Relaxed surfaces of Nb4O3N (Pm-3n)

Miller indices refer to the conventional cell with roughly a = 8.4 Å. A slab's termination, or an adsorbate's site, needn't be the most stable one. Unless it was free, the lattice is the bulk crystal's, which may come from another functional.

A (310) slab (24 N, 96 Nb and 72 O atoms), relaxed in r2SCAN with the first 80 atoms held:
192
Lattice="8.4414 0 0 0 26.6939 0 0 0 26.7923" pbc="T T F"
O 2.11 1.335 11.394
O 6.331 1.335 11.394
Nb 0 7.998 11.355
Nb 4.221 8.046 11.378
N 2.11 14.682 11.394
N 6.331 14.682 11.394
Nb 4.221 21.318 11.41
Nb 0 21.365 11.434
O 4.221 5.996 12.03
Nb 2.107 12.718 12.049
Nb 6.334 12.718 12.049
O 0 19.343 12.03
O 0 6.006 12.061
Nb 2.113 6.019 12.1
Nb 6.328 6.019 12.1
O 0 12.648 12.072
O 4.221 12.68 12.061
Nb 2.151 19.352 12.059
N 4.221 19.353 12.061
Nb 6.29 19.352 12.059
N 0 26.027 12.061
Nb 2.07 26.024 12.062
O 4.221 25.995 12.072
Nb 6.372 26.024 12.062
Nb 0 3.988 12.691
Nb 4.221 3.965 12.739
O 2.077 10.678 12.729
O 6.364 10.678 12.729
Nb 4.221 17.39 12.719
O 2.144 24.025 12.729
O 6.298 24.025 12.729
Nb 0 17.367 12.766
O 0 2.013 13.428
Nb 2.151 2.003 13.399
N 4.221 2.002 13.396
Nb 6.29 2.003 13.399
Nb 2.107 8.637 13.409
Nb 6.334 8.637 13.409
O 0 8.707 13.386
O 4.221 8.676 13.396
O 0 15.349 13.396
Nb 2.113 15.336 13.358
Nb 6.328 15.336 13.358
O 4.221 15.36 13.428
N 0 22.022 13.396
Nb 2.07 22.025 13.395
Nb 6.372 22.025 13.395
O 4.221 22.054 13.386
Nb 4.221 0.038 14.048
Nb 0 26.684 14.024
N 2.11 6.673 14.063
N 6.331 6.673 14.063
Nb 4.221 13.309 14.079
Nb 0 13.357 14.103
O 2.11 20.02 14.063
O 6.331 20.02 14.063
O 0 4.64 14.741
Nb 2.107 4.71 14.718
O 4.221 4.671 14.731
Nb 6.334 4.71 14.718
O 0 11.334 14.699
Nb 2.151 11.344 14.728
N 4.221 11.345 14.731
Nb 6.29 11.344 14.728
N 0 18.018 14.731
Nb 2.07 18.015 14.732
O 4.221 17.987 14.741
Nb 6.372 18.015 14.732
O 0 24.692 14.731
O 4.221 24.681 14.699
Nb 2.113 24.705 14.769
Nb 6.328 24.705 14.769
O 2.077 2.669 15.398
O 6.364 2.669 15.398
Nb 0 9.359 15.436
Nb 4.221 9.382 15.388
O 2.144 16.016 15.398
O 6.298 16.016 15.398
Nb 0 22.674 15.361
Nb 4.221 22.65 15.408
O 2.066 26.503 7.602
O 6.372 26.491 7.652
O 0.001 24.613 8.124
O 4.222 24.618 8.109
Nb 2.105 24.483 8.181
Nb 6.342 24.481 8.179
N 2.108 22.593 8.735
N 6.335 22.592 8.735
Nb 4.217 2.495 8.883
Nb 8.435 2.609 8.931
O 6.33 9.124 8.885
O 4.229 13.802 9.112
O 8.435 13.798 9.122
Nb 2.113 0.643 9.246
Nb 6.324 0.666 9.288
O 0 0.661 9.402
N 4.218 0.668 9.437
N 0.101 7.282 9.363
O 4.15 7.302 9.453
Nb 6.527 7.273 9.452
O 0 20.66 9.483
O 4.221 20.673 9.461
Nb 2.109 20.764 9.502
Nb 6.334 20.764 9.505
Nb 2.107 7.088 9.561
Nb 2.11 13.99 9.578
Nb 6.325 13.969 9.584
Nb 4.211 25.329 10.009
O 2.162 5.247 10.111
O 6.303 5.324 10.074
O 2.092 18.677 10.12
O 6.35 18.675 10.12
Nb 0.005 25.296 10.072
Nb 0.04 12.075 10.189
Nb 4.179 12.063 10.195
O 0.021 10.04 10.59
N 4.165 10.024 10.572
Nb 6.265 9.986 10.59
N 0.004 3.342 10.727
Nb 2.093 3.286 10.716
O 4.222 3.378 10.705
Nb 6.356 3.364 10.676
Nb 6.339 16.769 10.75
Nb 2.119 23.327 10.687
Nb 6.322 23.327 10.686
Nb 2.141 10.03 10.844
O 0 16.738 10.774
O 4.22 16.723 10.769
Nb 2.107 16.772 10.752
O 0.001 23.359 10.803
O 4.221 23.375 10.824
O 0.002 0.715 16.024
O 4.228 0.68 16.024
Nb 2.11 7.316 16.048
Nb 6.322 7.329 16.014
O 8.436 7.35 16.044
O 4.222 14.068 16.048
Nb 2.153 20.615 15.971
Nb 6.29 20.617 15.97
Nb 2.116 0.73 16.116
Nb 6.338 0.67 16.106
O 4.213 7.356 16.085
N 0.001 14.04 16.07
Nb 2.085 14.047 16.12
Nb 6.361 14.066 16.117
O 0 20.671 16.28
N 4.221 20.675 16.26
Nb 0 18.626 16.596
Nb 4.222 18.653 16.608
O 2.14 12.034 16.713
O 6.297 12.074 16.708
N 2.105 25.432 16.743
Nb 8.42 5.381 16.832
N 6.341 25.405 16.752
Nb 4.253 5.337 16.889
Nb 6.306 3.334 17.291
Nb 2.115 16.684 17.328
Nb 6.329 16.679 17.336
Nb 6.332 23.537 17.349
Nb 2.108 23.564 17.34
N 0.001 10.077 17.421
Nb 6.364 10.059 17.43
O 0.003 23.291 17.427
O 4.221 23.355 17.411
O 8.421 3.348 17.548
Nb 2.08 9.942 17.491
O 4.222 10.038 17.462
Nb 2.173 3.406 17.576
N 4.278 3.353 17.593
O 4.221 16.842 17.738
O 0.003 16.832 17.752
Nb 4.263 1.323 17.907
Nb 8.406 1.319 17.918
Nb 0.008 14.723 17.924
Nb 4.213 14.731 17.947
O 6.29 8.138 18.007
O 2.131 8.048 18.071
Nb 6.365 6.314 18.615
Nb 2.151 12.728 18.626
Nb 6.293 12.764 18.64
Nb 6.335 26.137 18.609
Nb 2.119 26.165 18.601
Nb 1.939 6.068 18.71
O 4.276 6.095 18.749
N 8.346 6.094 18.801
N 4.217 12.989 19.031
O 0.011 26.333 19.042
O 0.009 12.956 19.065
O 4.218 26.324 19.053
Nb 8.405 10.891 19.19
Nb 4.251 10.986 19.233
O 2.092 4.22 19.309

A (110) slab (12 N, 48 Nb and 36 O atoms), relaxed in r2SCAN:
96
Lattice="8.4414 0 0 0 11.9379 0 0 0 26.7179" pbc="T T F"
O 2.14 0.034 7.504
O 6.361 5.935 7.504
Nb 4.222 8.903 7.565
Nb 0.002 9.003 7.565
Nb 6.283 7.375 8.739
Nb 2.062 10.532 8.739
O 4.29 1.435 8.827
O 8.402 1.469 8.844
O 0.069 4.534 8.827
O 4.181 4.5 8.844
O 0.03 7.396 8.776
N 4.161 7.425 8.82
O 4.251 10.511 8.776
N 8.382 10.482 8.82
Nb 2.125 1.467 8.877
Nb 6.345 4.502 8.877
Nb 6.326 1.664 9.026
Nb 2.106 4.305 9.026
Nb 2.108 7.647 8.976
Nb 6.329 10.26 8.976
Nb 8.383 0.048 10.304
Nb 4.163 5.921 10.304
Nb 4.268 0.049 10.384
N 2.116 2.958 10.411
N 6.337 3.011 10.411
Nb 0.047 5.92 10.384
O 6.325 8.899 10.402
O 2.104 9.008 10.402
Nb 2.106 1.506 11.818
Nb 6.327 4.463 11.818
O 4.222 7.438 11.848
Nb 6.376 7.423 11.845
N 0.001 7.457 11.824
N 4.222 10.45 11.824
O 0.001 10.469 11.848
Nb 2.155 10.483 11.845
O 0.001 1.468 11.909
O 4.222 1.497 11.896
Nb 6.335 1.506 11.865
O 0.001 4.472 11.896
Nb 2.114 4.463 11.865
O 4.222 4.501 11.909
Nb 2.078 7.458 11.867
Nb 6.298 10.449 11.867
Nb 0 8.928 13.278
Nb 4.221 8.978 13.278
O 2.076 0.008 13.358
Nb 0 3.01 13.439
Nb 4.221 2.959 13.439
O 2.144 5.977 13.36
O 6.297 5.961 13.358
O 6.365 11.93 13.36
O 4.219 7.437 14.809
O 8.441 7.466 14.822
O 4.22 10.441 14.822
O 8.44 10.47 14.809
Nb 2.143 1.489 14.851
N 4.22 1.488 14.894
Nb 6.286 1.454 14.872
O 8.44 1.469 14.87
Nb 2.066 4.514 14.872
O 4.22 4.5 14.87
Nb 6.364 4.48 14.851
N 8.44 4.481 14.894
Nb 2.115 7.475 14.899
Nb 6.328 7.475 14.853
Nb 2.107 10.432 14.853
Nb 6.335 10.432 14.899
O 6.337 2.93 16.316
O 2.116 3.039 16.316
Nb 8.394 6.018 16.334
N 2.104 8.927 16.307
N 6.325 8.98 16.307
Nb 4.173 11.889 16.334
Nb 4.279 6.017 16.414
Nb 0.058 11.89 16.414
Nb 2.113 1.678 17.742
Nb 6.333 4.291 17.742
Nb 6.336 7.633 17.692
Nb 2.115 10.274 17.692
Nb 2.096 7.435 17.841
Nb 6.317 10.471 17.841
O 4.19 1.427 17.942
N 0.059 1.456 17.898
N 4.28 4.513 17.898
O 8.411 4.542 17.942
O 4.26 7.438 17.874
O 8.372 7.404 17.891
O 0.039 10.469 17.874
O 4.152 10.503 17.891
Nb 6.379 1.406 17.979
Nb 2.158 4.563 17.979
Nb 8.44 2.935 19.152
Nb 4.219 3.034 19.152
O 2.08 6.003 19.214
O 6.301 11.904 19.214
